Relaxed structures from a DFT study of Cu substituting for Ru at the metastable form of the coincidence interface of RuAl(110) with O-terminated α-quartz SiO2(0001)

They can include metastable forms and reference structures, such as a clean host or a free molecule. Learned potentials proposed many of the starting structures, and made any amorphous part.

A periodic cell (Al66CuO72Ru65Si30), relaxed in r2SCAN with the first 38 atoms held:
234
Lattice="0 8.4365 0 -14.9137 0 0 -0.3775 -0.368 24.6038" pbc="T T T"
Si -12.149 1.539 21.187
Si -7.109 1.477 21.15
Si -4.589 5.694 21.161
Si -9.642 5.775 21.164
Si -2.191 1.655 21.312
Si -14.53 5.957 21.252
O -5.841 2.028 22.003
O -3.254 6.054 22.018
O -13.243 0.809 22.143
O -10.845 1.827 22.109
O -10.687 4.999 22.146
O -5.65 5.104 22.238
O -13.221 6.101 22.187
O -8.434 6.204 22.179
O -8.008 0.705 22.294
O -0.905 1.721 22.322
O -3.345 1.263 22.426
O -0.666 5.483 22.448
Al -5.066 1.272 23.49
Al -14.29 1.354 23.508
Al -2.251 5.518 23.451
Ru -9.938 3.483 23.61
Ru -6.444 3.463 23.625
Al -11.145 5.762 23.739
Ru -9.379 7.643 23.668
Ru -12.75 7.711 23.694
Ru -3.587 7.673 23.72
Al -10.987 1.09 23.755
Al -8.199 1.656 23.828
Ru -0.695 3.489 23.822
Al -8.128 5.328 23.751
Al -14.022 5.457 23.793
Ru -6.732 7.784 23.785
Al -2.129 1.328 23.922
Ru -3.637 3.45 23.909
Al -5.231 5.747 23.873
Ru -0.716 7.587 23.914
Ru -12.616 3.34 23.998
Ru -6.237 1.717 1.113
Ru -12.239 1.818 1.064
Ru -3.236 5.912 1.114
Ru -9.238 5.96 1.147
Ru -0.334 6.015 1.147
Ru -9.254 1.729 1.195
Ru -0.235 1.702 1.206
Ru -3.33 1.762 1.195
Al -7.758 3.844 1.174
Ru -12.209 5.93 1.184
Ru -6.295 5.969 1.187
Al -10.731 8.054 1.171
Al -4.752 8.057 1.211
Al -1.731 3.821 1.297
Al -13.809 3.896 1.328
Al -10.628 3.876 1.32
Al -4.84 3.867 1.256
Al -13.636 8.065 1.276
Al -7.778 8.069 1.272
Al -1.853 8.109 1.29
Al -13.667 1.729 3.336
Al -10.748 1.746 3.319
Al -7.726 1.72 3.31
Al -4.809 1.744 3.318
Al -1.774 1.727 3.306
Ru -12.221 3.848 3.344
Ru -3.27 3.833 3.316
Ru -6.285 3.855 3.309
Al -10.702 5.945 3.31
Al -4.737 5.945 3.263
Al -13.714 5.962 3.307
Al -7.789 5.97 3.308
Al -1.789 5.96 3.296
Ru -12.186 8.057 3.334
Ru -9.257 8.078 3.34
Ru -6.251 8.054 3.335
Ru -3.297 8.071 3.328
Ru -0.275 8.065 3.329
Ru -9.21 3.826 3.35
Ru -0.29 3.839 3.38
Ru -3.276 1.729 5.408
Ru -0.268 1.736 5.429
Al -10.766 3.841 5.434
Al -4.743 3.846 5.376
Ru -0.304 5.943 5.402
Ru -12.204 5.96 5.422
Ru -6.242 5.953 5.375
Ru -3.253 5.963 5.394
Al -13.703 8.058 5.447
Al -1.77 8.07 5.42
Ru -12.203 1.718 5.476
Ru -9.24 1.744 5.471
Ru -6.253 1.746 5.462
Al -13.667 3.838 5.479
Al -7.729 3.841 5.45
Al -1.793 3.836 5.456
Ru -9.238 5.931 5.46
Al -10.694 8.057 5.503
Al -7.758 8.065 5.46
Al -4.765 8.074 5.456
Al -13.766 5.95 7.431
Al -4.731 5.978 7.407
Al -1.79 1.747 7.466
Ru -6.19 3.825 7.542
Ru -3.303 3.846 7.524
Ru -0.268 3.832 7.547
Al -7.667 5.948 7.453
Al -10.729 5.952 7.548
Ru -3.226 8.058 7.538
Ru -0.307 8.057 7.547
Al -13.703 1.726 7.583
Al -10.742 1.704 7.602
Al -7.718 1.704 7.557
Al -4.71 1.717 7.579
Ru -9.252 3.813 7.565
Al -1.768 5.945 7.561
Ru -12.223 8.021 7.595
Ru -6.229 8.066 7.582
Ru -12.185 3.866 7.672
Ru -9.2 8.028 7.681
Ru -7.721 4.022 9.517
Al -1.793 3.989 9.483
Al -13.771 8.131 9.554
Al -4.672 8.233 9.573
Ru -9.21 1.719 9.729
Al -13.826 3.716 9.689
Al -4.706 3.76 9.71
Ru -12.457 5.88 9.681
Ru -9.028 6.046 9.681
Ru -6.025 5.97 9.651
Ru -3.414 5.962 9.676
Al -1.776 7.937 9.661
Al -10.894 8.101 9.689
Ru -0.464 1.723 9.769
Ru -6.238 1.805 9.77
Ru -3.091 1.774 9.8
Al -10.53 3.869 9.785
Al -7.544 8.124 9.77
Ru -12.253 1.745 9.862
Ru -0.188 5.933 9.852
Ru -10.87 5.98 11.362
Ru -9.334 7.919 11.543
Al -7.657 2.66 11.609
Cu -4.66 6.892 11.634
Ru -12.072 3.53 11.71
Al -1.951 5.741 11.711
Al -4.734 1.583 11.802
Al -1.375 2.72 11.845
Al -13.97 1.283 11.852
Ru -10.494 1.895 11.904
Al -7.379 5.984 11.85
Al -13.556 6.35 12.127
O -2.233 4.104 12.695
O -7.456 4.337 12.65
O -4.829 0.103 12.827
O -14.441 8.138 12.78
O -4.507 2.799 13.04
O -13.457 4.711 12.965
O -12.043 6.827 13.022
O -8.723 2.359 13.067
O -14.87 2.484 13.077
O -1.791 6.784 13.09
O -10.227 0.327 13.202
O -6.75 6.827 13.253
Si -3.455 3.714 13.789
Si -0.793 7.782 13.818
Si -8.278 3.678 13.916
Si -5.865 7.966 13.943
Si -14.008 3.585 13.987
Si -11.222 7.792 14.027
O -1.633 0.616 14.386
O -4.157 5.026 14.403
O -6.789 0.712 14.536
O -9.454 4.604 14.505
O -12.288 0.264 14.831
O -12.86 2.817 14.851
O -2.69 2.938 14.986
O -14.943 4.407 15.014
O -7.333 3.21 15.139
O -10.289 7.001 15.09
O -14.982 7.071 15.081
O -5.006 7.367 15.188
Si -2.072 1.593 15.608
Si -12.279 1.586 15.748
Si -9.621 5.683 15.718
Si -4.481 5.939 15.705
Si -7.003 1.741 15.751
Si -14.62 5.734 15.889
O -10.782 1.875 16.29
O -13.062 5.809 16.301
O -8.167 5.952 16.371
O -0.754 1.964 16.46
O -3.104 6.134 16.53
O -3.153 0.952 16.625
O -5.65 1.87 16.611
O -8.236 1.245 16.67
O -5.606 5.278 16.673
O -10.605 5.123 16.876
O -13.217 1.292 17.027
O -0.585 5.619 17.224
Si -9.664 1.443 17.394
Si -7.024 5.491 17.43
Si -4.475 1.24 17.511
Si -12.045 5.482 17.517
Si -14.69 1.479 17.641
Si -2.116 5.667 17.708
O -10.044 0.048 18.128
O -4.925 -0.158 18.167
O -7.434 4.109 18.175
O -2.513 4.194 18.215
O -0.322 0.091 18.258
O -12.582 4.193 18.325
O -9.568 2.612 18.505
O -11.96 6.746 18.524
O -6.908 6.644 18.562
O -4.189 2.275 18.725
O -14.626 2.586 18.818
O -2.15 6.716 18.94
Si -8.507 3.562 19.267
Si -5.943 7.712 19.285
Si -11.01 7.836 19.258
Si -3.423 3.531 19.361
Si -13.579 3.634 19.463
Si -1.158 7.869 19.47
O -6.8 0.479 19.922
O -11.889 0.585 19.907
O -9.255 4.819 19.928
O -4.429 4.633 19.951
O -14.433 4.837 20.111
O -2.085 0.533 20.184
O -7.822 2.75 20.471
O -10.206 7.124 20.463
O -5.117 7.059 20.494
O -12.737 2.94 20.64
O -2.488 3.061 20.605
O -15.035 7.319 20.577

A periodic cell (Al66O72Ru66Si30), relaxed in r2SCAN with the first 38 atoms held:
234
Lattice="0 8.4365 0 -14.9137 0 0 -0.3775 -0.368 24.6038" pbc="T T T"
Si -12.149 1.539 21.187
Si -7.109 1.477 21.15
Si -4.589 5.694 21.161
Si -9.642 5.775 21.164
Si -2.191 1.655 21.312
Si -14.53 5.957 21.252
O -5.841 2.028 22.003
O -3.254 6.054 22.018
O -13.243 0.809 22.143
O -10.845 1.827 22.109
O -10.687 4.999 22.146
O -5.65 5.104 22.238
O -13.221 6.101 22.187
O -8.434 6.204 22.179
O -8.008 0.705 22.294
O -0.905 1.721 22.322
O -3.345 1.263 22.426
O -0.666 5.483 22.448
Al -5.066 1.272 23.49
Al -14.29 1.354 23.508
Al -2.251 5.518 23.451
Ru -9.938 3.483 23.61
Ru -6.444 3.463 23.625
Al -11.145 5.762 23.739
Ru -9.379 7.643 23.668
Ru -12.75 7.711 23.694
Ru -3.587 7.673 23.72
Al -10.987 1.09 23.755
Al -8.199 1.656 23.828
Ru -0.695 3.489 23.822
Al -8.128 5.328 23.751
Al -14.022 5.457 23.793
Ru -6.732 7.784 23.785
Al -2.129 1.328 23.922
Ru -3.637 3.45 23.909
Al -5.231 5.747 23.873
Ru -0.716 7.587 23.914
Ru -12.616 3.34 23.998
Ru -6.238 1.717 1.113
Ru -12.242 1.82 1.061
Ru -3.237 5.915 1.115
Ru -9.237 5.962 1.146
Ru -0.338 6.017 1.147
Ru -9.254 1.73 1.193
Ru -0.237 1.704 1.206
Ru -3.332 1.764 1.195
Al -7.757 3.845 1.173
Ru -12.211 5.93 1.18
Ru -6.296 5.97 1.186
Al -10.732 8.055 1.171
Al -4.752 8.058 1.214
Al -1.733 3.822 1.298
Al -13.814 3.898 1.327
Al -10.629 3.877 1.318
Al -4.841 3.869 1.258
Al -13.641 8.067 1.274
Al -7.776 8.07 1.273
Al -1.858 8.11 1.292
Al -13.676 1.731 3.334
Al -10.75 1.749 3.314
Al -7.725 1.722 3.31
Al -4.809 1.748 3.319
Al -1.78 1.729 3.309
Ru -12.226 3.849 3.338
Ru -9.21 3.83 3.348
Ru -3.272 3.835 3.318
Ru -6.288 3.856 3.31
Al -10.711 5.949 3.299
Al -4.741 5.947 3.265
Al -13.714 5.966 3.297
Al -7.781 5.973 3.308
Al -1.8 5.963 3.299
Ru -12.191 8.063 3.328
Ru -9.257 8.08 3.338
Ru -6.251 8.057 3.34
Ru -3.301 8.073 3.335
Ru -0.282 8.067 3.329
Ru -0.295 3.844 3.381
Ru -3.282 1.729 5.414
Ru -0.274 1.741 5.43
Al -10.774 3.844 5.423
Al -7.728 3.846 5.448
Al -4.744 3.849 5.375
Ru -9.252 5.937 5.436
Ru -0.302 5.947 5.391
Ru -12.211 5.963 5.415
Ru -6.237 5.959 5.386
Ru -3.265 5.969 5.404
Al -13.705 8.064 5.44
Al -1.777 8.073 5.426
Ru -12.209 1.724 5.467
Ru -9.242 1.748 5.465
Ru -6.253 1.748 5.467
Al -13.671 3.842 5.475
Al -1.802 3.841 5.46
Al -10.704 8.064 5.49
Al -7.755 8.07 5.463
Al -4.77 8.076 5.477
Al -7.713 5.945 7.41
Al -13.77 5.957 7.43
Al -1.797 1.757 7.473
Ru -6.188 3.844 7.547
Ru -0.265 3.837 7.545
Ru -3.315 3.862 7.539
Al -1.753 5.949 7.521
Al -10.737 5.961 7.532
Al -4.729 5.985 7.451
Ru -0.304 8.069 7.538
Al -13.699 1.733 7.577
Al -10.754 1.707 7.592
Al -7.72 1.712 7.553
Al -4.716 1.722 7.587
Ru -9.274 3.811 7.551
Ru -12.228 8.027 7.586
Ru -6.234 8.055 7.619
Ru -3.228 8.062 7.569
Ru -12.189 3.872 7.663
Ru -9.216 8.041 7.659
Ru -7.742 4.028 9.5
Al -1.782 3.987 9.482
Al -13.769 8.125 9.55
Ru -6.129 5.979 9.639
Al -4.668 8.277 9.614
Ru -9.232 1.732 9.722
Al -13.82 3.741 9.688
Al -4.713 3.829 9.732
Ru -12.449 5.89 9.671
Ru -9.053 6.05 9.652
Ru -3.335 6.003 9.7
Al -1.745 7.991 9.654
Al -10.886 8.105 9.68
Ru -0.438 1.736 9.757
Ru -6.247 1.844 9.775
Ru -3.096 1.821 9.811
Al -10.548 3.876 9.782
Al -7.611 8.173 9.752
Ru -12.255 1.746 9.858
Ru -0.224 5.946 9.861
Ru -10.878 5.977 11.368
Ru -4.82 6.703 11.499
Al -7.692 2.664 11.604
Ru -9.337 7.887 11.569
Ru -12.083 3.516 11.711
Al -4.716 1.604 11.785
Al -1.414 2.692 11.83
Al -1.949 5.729 11.767
Al -13.979 1.287 11.854
Ru -10.507 1.878 11.898
Al -7.532 5.993 11.906
Al -13.561 6.327 12.112
O -4.791 0.048 12.746
O -2.25 4.082 12.706
O -7.535 4.339 12.67
O -14.446 8.141 12.783
O -13.474 4.69 12.954
O -12.063 6.805 13.035
O -8.729 2.313 13.075
O -14.898 2.473 13.075
O -4.505 2.738 13.103
O -1.775 6.761 13.145
O -10.255 0.315 13.205
O -6.559 6.738 13.195
Si -3.454 3.687 13.813
Si -0.774 7.778 13.842
Si -8.309 3.63 13.934
Si -5.788 7.942 13.929
Si -14.023 3.566 13.98
Si -11.233 7.766 14.033
O -1.626 0.606 14.406
O -4.155 5.004 14.418
O -6.758 0.657 14.501
O -9.483 4.535 14.56
O -12.873 2.787 14.837
O -12.287 0.232 14.861
O -2.673 2.936 15.015
O -14.937 4.404 15.015
O -7.32 3.161 15.122
O -10.281 6.966 15.076
O -14.951 7.076 15.105
O -4.928 7.377 15.18
Si -2.053 1.588 15.627
Si -12.273 1.574 15.748
Si -6.99 1.691 15.724
Si -9.621 5.66 15.734
Si -4.447 5.933 15.713
Si -14.599 5.724 15.895
O -10.769 1.871 16.273
O -13.038 5.785 16.3
O -8.151 5.937 16.349
O -0.729 1.96 16.467
O -3.069 6.119 16.532
O -3.128 0.947 16.649
O -8.231 1.193 16.632
O -5.639 1.822 16.585
O -5.591 5.302 16.675
O -10.584 5.135 16.923
O -13.194 1.3 17.045
O -0.556 5.606 17.236
Si -9.651 1.428 17.372
Si -7.015 5.499 17.427
Si -4.465 1.231 17.514
Si -12.039 5.482 17.535
Si -14.671 1.476 17.652
Si -2.088 5.656 17.717
O -10.047 0.043 18.118
O -4.909 -0.164 18.179
O -7.416 4.12 18.179
O -2.497 4.186 18.223
O -0.305 0.086 18.263
O -12.573 4.191 18.342
O -9.53 2.604 18.474
O -11.976 6.755 18.532
O -6.915 6.661 18.55
O -4.205 2.29 18.712
O -14.621 2.581 18.83
O -2.133 6.712 18.942
Si -8.496 3.564 19.261
Si -5.943 7.714 19.287
Si -11.011 7.839 19.256
Si -3.425 3.532 19.36
Si -13.578 3.635 19.473
Si -1.149 7.871 19.473
O -6.799 0.484 19.917
O -11.883 0.594 19.903
O -4.427 4.64 19.943
O -9.257 4.813 19.927
O -14.437 4.839 20.11
O -2.082 0.538 20.178
O -7.821 2.751 20.47
O -10.204 7.123 20.456
O -5.127 7.057 20.499
O -2.499 3.058 20.607
O -15.032 7.324 20.585
O -12.738 2.944 20.653

A periodic cell (Al66CuO72Ru65Si30), relaxed in r2SCAN with the first 38 atoms held:
234
Lattice="0 8.4365 0 -14.9137 0 0 -0.3775 -0.368 24.6038" pbc="T T T"
Si -12.149 1.539 21.187
Si -7.109 1.477 21.15
Si -4.589 5.694 21.161
Si -9.642 5.775 21.164
Si -2.191 1.655 21.312
Si -14.53 5.957 21.252
O -5.841 2.028 22.003
O -3.254 6.054 22.018
O -13.243 0.809 22.143
O -10.845 1.827 22.109
O -10.687 4.999 22.146
O -5.65 5.104 22.238
O -13.221 6.101 22.187
O -8.434 6.204 22.179
O -8.008 0.705 22.294
O -0.905 1.721 22.322
O -3.345 1.263 22.426
O -0.666 5.483 22.448
Al -5.066 1.272 23.49
Al -14.29 1.354 23.508
Al -2.251 5.518 23.451
Ru -9.938 3.483 23.61
Ru -6.444 3.463 23.625
Al -11.145 5.762 23.739
Ru -9.379 7.643 23.668
Ru -12.75 7.711 23.694
Ru -3.587 7.673 23.72
Al -10.987 1.09 23.755
Al -8.199 1.656 23.828
Ru -0.695 3.489 23.822
Al -8.128 5.328 23.751
Al -14.022 5.457 23.793
Ru -6.732 7.784 23.785
Al -2.129 1.328 23.922
Ru -3.637 3.45 23.909
Al -5.231 5.747 23.873
Ru -0.716 7.587 23.914
Ru -12.616 3.34 23.998
Ru -6.242 1.717 1.112
Ru -12.248 1.818 1.06
Ru -3.242 5.908 1.12
Ru -9.244 5.959 1.144
Ru -9.26 1.729 1.188
Ru -0.246 1.703 1.208
Ru -3.337 1.761 1.192
Al -7.764 3.844 1.17
Ru -12.219 5.927 1.185
Ru -6.3 5.965 1.188
Ru -0.343 6.007 1.152
Al -10.742 8.052 1.161
Al -4.755 8.055 1.206
Al -1.743 3.818 1.302
Al -13.818 3.894 1.33
Al -10.636 3.875 1.318
Al -4.847 3.866 1.262
Al -13.655 8.061 1.264
Al -7.781 8.067 1.262
Al -1.857 8.104 1.282
Al -13.693 1.727 3.325
Al -10.764 1.742 3.3
Al -7.736 1.715 3.295
Al -4.812 1.743 3.315
Al -1.799 1.726 3.306
Ru -12.234 3.846 3.344
Ru -9.218 3.827 3.348
Ru -3.291 3.834 3.33
Ru -6.303 3.856 3.319
Al -10.718 5.941 3.306
Al -4.754 5.945 3.277
Al -13.735 5.955 3.315
Al -7.803 5.973 3.31
Al -1.798 5.953 3.313
Ru -12.215 8.051 3.31
Ru -9.275 8.073 3.308
Ru -6.259 8.053 3.315
Ru -3.298 8.064 3.318
Ru -0.295 8.06 3.327
Ru -0.308 3.835 3.383
Ru -12.235 1.711 5.439
Ru -9.259 1.742 5.434
Ru -6.266 1.746 5.448
Ru -3.298 1.733 5.423
Ru -0.302 1.725 5.425
Al -10.764 3.827 5.439
Al -4.779 3.846 5.411
Ru -12.222 5.936 5.427
Ru -6.279 5.948 5.389
Ru -3.272 5.949 5.412
Ru -0.314 5.936 5.433
Al -13.734 8.042 5.435
Al -10.75 8.052 5.42
Al -7.779 8.06 5.4
Al -4.755 8.061 5.404
Al -1.795 8.059 5.427
Al -13.699 3.829 5.473
Al -7.76 3.842 5.475
Al -1.815 3.832 5.468
Ru -9.272 5.929 5.464
Al -4.772 5.96 7.421
Al -13.755 1.706 7.54
Al -10.768 1.711 7.545
Al -7.741 1.729 7.515
Al -1.81 1.733 7.486
Ru -0.296 3.823 7.546
Al -13.725 5.92 7.495
Al -7.736 5.964 7.508
Ru -12.257 8.034 7.536
Ru -9.296 8.053 7.514
Ru -6.215 8.078 7.465
Ru -3.263 8.062 7.538
Al -4.754 1.741 7.595
Ru -12.207 3.807 7.611
Ru -9.253 3.825 7.606
Ru -6.264 3.844 7.6
Ru -3.334 3.837 7.55
Al -10.77 5.933 7.608
Al -1.807 5.936 7.584
Ru -0.337 8.031 7.553
Al -7.725 8.06 9.325
Al -1.815 3.95 9.49
Ru -6.11 6.011 9.639
Al -10.896 8.005 9.643
Al -13.764 8.082 9.561
Al -4.71 8.166 9.594
Ru -12.265 1.675 9.741
Ru -9.266 1.721 9.663
Al -13.783 3.717 9.662
Al -4.817 3.777 9.726
Ru -7.785 3.97 9.659
Ru -3.455 5.951 9.678
Al -1.818 7.947 9.663
Ru -6.294 1.724 9.789
Ru -0.431 1.708 9.766
Ru -3.148 1.764 9.813
Al -10.654 3.888 9.763
Ru -12.435 5.899 9.757
Ru -0.217 5.91 9.763
Ru -9.164 6.023 9.778
Ru -6.852 -0.097 11.529
Ru -9.088 7.937 11.516
Ru -10.704 1.713 11.74
Al -7.844 2.486 11.702
Ru -12.168 3.527 11.668
Al -1.932 5.711 11.666
Cu -10.722 5.87 11.692
Al -4.622 1.613 11.825
Al -1.367 2.657 11.838
Al -13.865 1.336 11.86
Al -7.186 5.686 11.883
Al -13.329 6.351 12.13
O -2.203 4.089 12.665
O -4.972 0.132 12.771
O -7.378 4.151 12.776
O -14.312 8.136 12.761
O -13.529 4.705 12.921
O -10.244 0.197 13.026
O -1.641 6.743 13.017
O -8.988 2.407 13.12
O -14.878 2.452 13.099
O -4.479 2.802 13.078
O -11.923 6.657 13.203
O -6.714 6.74 13.263
Si -3.388 3.696 13.793
Si -0.679 7.753 13.775
Si -14.005 3.571 13.975
Si -8.357 3.612 13.988
Si -5.836 7.9 13.979
Si -11.134 7.755 14.061
O -1.583 0.543 14.36
O -4.072 4.993 14.443
O -9.424 4.685 14.536
O -6.821 0.56 14.651
O -12.179 0.3 14.798
O -12.82 2.831 14.828
O -2.598 2.888 14.946
O -14.908 4.384 15.039
O -14.892 7.053 15.059
O -7.447 3.087 15.211
O -10.13 7.117 15.16
O -4.899 7.336 15.165
Si -2.008 1.535 15.577
Si -12.21 1.614 15.726
Si -4.397 5.913 15.727
Si -7.009 1.65 15.817
Si -9.538 5.748 15.764
Si -14.557 5.721 15.885
O -10.712 1.899 16.282
O -12.995 5.782 16.29
O -0.69 1.905 16.426
O -8.07 5.957 16.392
O -3.027 6.138 16.545
O -3.109 0.937 16.604
O -5.612 1.849 16.593
O -5.531 5.27 16.697
O -8.188 1.157 16.8
O -10.533 5.2 16.919
O -13.146 1.294 17.005
O -0.512 5.639 17.231
Si -9.646 1.435 17.427
Si -4.426 1.242 17.496
Si -12.001 5.492 17.531
Si -6.95 5.48 17.46
Si -14.622 1.474 17.622
Si -2.039 5.676 17.723
O -10.072 0.052 18.149
O -4.88 -0.144 18.18
O -7.389 4.104 18.199
O -2.446 4.211 18.242
O -15.158 0.1 18.279
O -12.518 4.196 18.341
O -9.556 2.628 18.513
O -11.986 6.753 18.542
O -6.845 6.636 18.585
O -4.142 2.302 18.688
O -14.583 2.611 18.77
O -2.094 6.735 18.942
Si -8.488 3.571 19.273
Si -5.904 7.729 19.296
Si -11.031 7.835 19.274
Si -3.394 3.55 19.358
Si -13.55 3.649 19.455
Si -1.113 7.893 19.475
O -6.782 0.489 19.918
O -11.909 0.588 19.908
O -4.416 4.648 19.936
O -9.236 4.835 19.923
O -14.418 4.85 20.097
O -2.061 0.556 20.165
O -7.826 2.753 20.485
O -10.222 7.124 20.475
O -5.092 7.079 20.515
O -12.74 2.942 20.648
O -2.493 3.068 20.621
O -15.021 7.336 20.604

A periodic cell (Al66CuO72Ru65Si30), relaxed in r2SCAN with the first 38 atoms held:
234
Lattice="0 8.4365 0 -14.9137 0 0 -0.3775 -0.368 24.6038" pbc="T T T"
Si -12.149 1.539 21.187
Si -7.109 1.477 21.15
Si -4.589 5.694 21.161
Si -9.642 5.775 21.164
Si -2.191 1.655 21.312
Si -14.53 5.957 21.252
O -5.841 2.028 22.003
O -3.254 6.054 22.018
O -13.243 0.809 22.143
O -10.845 1.827 22.109
O -10.687 4.999 22.146
O -5.65 5.104 22.238
O -13.221 6.101 22.187
O -8.434 6.204 22.179
O -8.008 0.705 22.294
O -0.905 1.721 22.322
O -3.345 1.263 22.426
O -0.666 5.483 22.448
Al -5.066 1.272 23.49
Al -14.29 1.354 23.508
Al -2.251 5.518 23.451
Ru -9.938 3.483 23.61
Ru -6.444 3.463 23.625
Al -11.145 5.762 23.739
Ru -9.379 7.643 23.668
Ru -12.75 7.711 23.694
Ru -3.587 7.673 23.72
Al -10.987 1.09 23.755
Al -8.199 1.656 23.828
Ru -0.695 3.489 23.822
Al -8.128 5.328 23.751
Al -14.022 5.457 23.793
Ru -6.732 7.784 23.785
Al -2.129 1.328 23.922
Ru -3.637 3.45 23.909
Al -5.231 5.747 23.873
Ru -0.716 7.587 23.914
Ru -12.616 3.34 23.998
Ru -6.241 1.721 1.111
Ru -12.245 1.82 1.061
Ru -3.239 5.913 1.113
Ru -9.244 5.963 1.142
Ru -0.339 6.012 1.148
Ru -9.26 1.733 1.189
Ru -0.242 1.707 1.207
Ru -3.333 1.764 1.192
Al -7.764 3.847 1.171
Ru -12.217 5.932 1.183
Ru -6.298 5.969 1.184
Al -10.741 8.055 1.163
Al -4.753 8.06 1.203
Al -1.738 3.822 1.3
Al -13.813 3.898 1.332
Al -10.636 3.879 1.319
Al -4.844 3.869 1.257
Al -13.651 8.067 1.268
Al -7.781 8.072 1.262
Al -1.853 8.11 1.283
Al -13.685 1.737 3.332
Al -7.734 1.722 3.296
Al -1.79 1.734 3.307
Al -10.765 1.751 3.308
Al -4.808 1.75 3.312
Ru -3.286 3.84 3.322
Ru -12.229 3.855 3.35
Ru -6.296 3.862 3.311
Al -13.728 5.966 3.309
Al -10.719 5.95 3.304
Al -7.799 5.979 3.296
Al -4.742 5.953 3.261
Al -1.8 5.963 3.296
Ru -12.209 8.064 3.315
Ru -9.274 8.082 3.312
Ru -6.255 8.061 3.313
Ru -3.296 8.075 3.315
Ru -0.29 8.07 3.329
Ru -9.219 3.832 3.35
Ru -0.303 3.844 3.382
Ru -3.294 1.744 5.418
Ru -0.291 1.743 5.429
Ru -9.259 1.758 5.44
Ru -6.26 1.757 5.442
Al -4.765 3.856 5.4
Ru -9.256 5.94 5.441
Ru -12.223 5.962 5.425
Ru -6.258 5.959 5.363
Ru -3.265 5.963 5.401
Ru -0.324 5.952 5.406
Al -13.722 8.062 5.444
Al -10.747 8.067 5.438
Al -7.774 8.075 5.399
Al -4.747 8.076 5.404
Al -1.793 8.078 5.423
Ru -12.23 1.732 5.462
Al -13.687 3.85 5.48
Al -10.771 3.848 5.459
Al -1.814 3.842 5.459
Al -7.749 3.851 5.461
Al -13.778 5.96 7.439
Al -4.76 5.975 7.409
Al -7.73 1.74 7.513
Al -1.81 1.755 7.478
Ru -0.3 3.846 7.539
Ru -3.324 3.858 7.545
Al -10.737 5.952 7.548
Al -7.683 5.967 7.452
Ru -9.274 8.053 7.529
Ru -6.207 8.09 7.463
Ru -3.257 8.072 7.54
Ru -0.336 8.063 7.547
Al -13.737 1.74 7.568
Al -10.772 1.742 7.56
Al -4.744 1.749 7.594
Ru -9.234 3.839 7.601
Ru -6.236 3.847 7.57
Al -1.799 5.959 7.581
Ru -12.246 8.048 7.587
Ru -12.211 3.87 7.679
Al -7.703 8.094 9.342
Al -1.814 3.978 9.493
Al -13.796 8.113 9.54
Al -13.849 3.724 9.643
Ru -7.739 3.973 9.645
Al -10.849 8.053 9.64
Al -4.702 8.191 9.596
Ru -9.27 1.725 9.657
Al -4.814 3.773 9.71
Ru -12.455 5.891 9.696
Ru -9.044 6.001 9.688
Ru -6.058 6.027 9.652
Ru -3.439 5.959 9.682
Al -1.81 7.951 9.669
Ru -6.291 1.718 9.792
Ru -0.466 1.726 9.788
Ru -3.145 1.778 9.79
Al -10.574 3.871 9.8
Ru -0.201 5.933 9.84
Ru -12.285 1.721 9.897
Ru -10.813 6.089 11.365
Ru -6.818 8.198 11.545
Cu -12.188 3.77 11.603
Ru -9.115 8.038 11.555
Ru -10.706 1.612 11.719
Al -7.829 2.492 11.67
Al -1.905 5.737 11.696
Al -13.964 1.219 11.85
Al -4.661 1.635 11.797
Al -1.307 2.721 11.845
Al -7 5.604 11.896
Al -13.515 6.318 12.125
O -2.169 4.096 12.7
O -4.961 0.168 12.783
O -7.325 4.125 12.807
O -14.404 8.08 12.788
O -13.477 4.679 12.942
O -10.255 0.242 13.122
O -14.791 2.438 13.081
O -8.978 2.415 13.072
O -4.452 2.816 13.052
O -12.009 6.75 13.076
O -1.775 6.759 13.088
O -6.621 6.702 13.265
Si -3.381 3.704 13.8
Si -0.766 7.735 13.823
Si -13.958 3.56 13.992
Si -8.351 3.587 13.978
Si -11.203 7.748 14.049
Si -5.797 7.905 13.987
O -1.595 0.574 14.396
O -4.089 4.995 14.44
O -9.424 4.652 14.526
O -6.828 0.528 14.651
O -12.25 0.256 14.831
O -12.768 2.808 14.812
O -2.618 2.908 14.981
O -14.886 4.349 15.051
O -14.959 7.017 15.084
O -10.228 7.039 15.126
O -7.47 3.048 15.217
O -4.857 7.358 15.176
Si -2.02 1.561 15.614
Si -12.212 1.586 15.738
Si -9.572 5.71 15.75
Si -4.398 5.916 15.729
Si -7.017 1.619 15.82
Si -14.572 5.694 15.901
O -10.704 1.847 16.274
O -13.009 5.791 16.29
O -8.11 5.963 16.383
O -0.696 1.928 16.452
O -3.109 0.948 16.641
O -5.617 1.833 16.588
O -3.029 6.114 16.554
O -5.56 5.292 16.678
O -8.183 1.115 16.811
O -10.554 5.158 16.915
O -13.152 1.318 17.024
O -0.517 5.589 17.251
Si -9.641 1.409 17.432
Si -6.979 5.49 17.446
Si -4.442 1.236 17.512
Si -12.015 5.478 17.53
Si -14.631 1.474 17.642
Si -2.047 5.652 17.736
O -4.893 -0.157 18.18
O -10.076 0.031 18.155
O -7.407 4.11 18.183
O -2.465 4.187 18.245
O -15.167 0.085 18.269
O -12.551 4.182 18.327
O -9.554 2.613 18.505
O -11.987 6.734 18.547
O -6.871 6.64 18.578
O -4.179 2.293 18.71
O -14.598 2.588 18.81
O -2.096 6.72 18.947
Si -8.494 3.568 19.267
Si -5.92 7.721 19.296
Si -11.039 7.824 19.28
Si -3.414 3.539 19.368
Si -13.561 3.641 19.464
Si -1.118 7.886 19.474
O -6.789 0.486 19.918
O -11.915 0.583 19.908
O -4.425 4.648 19.935
O -9.246 4.829 19.921
O -14.423 4.847 20.101
O -2.061 0.556 20.162
O -7.821 2.753 20.475
O -10.226 7.123 20.481
O -5.103 7.073 20.512
O -12.729 2.947 20.648
O -2.503 3.066 20.625
O -15.019 7.334 20.599
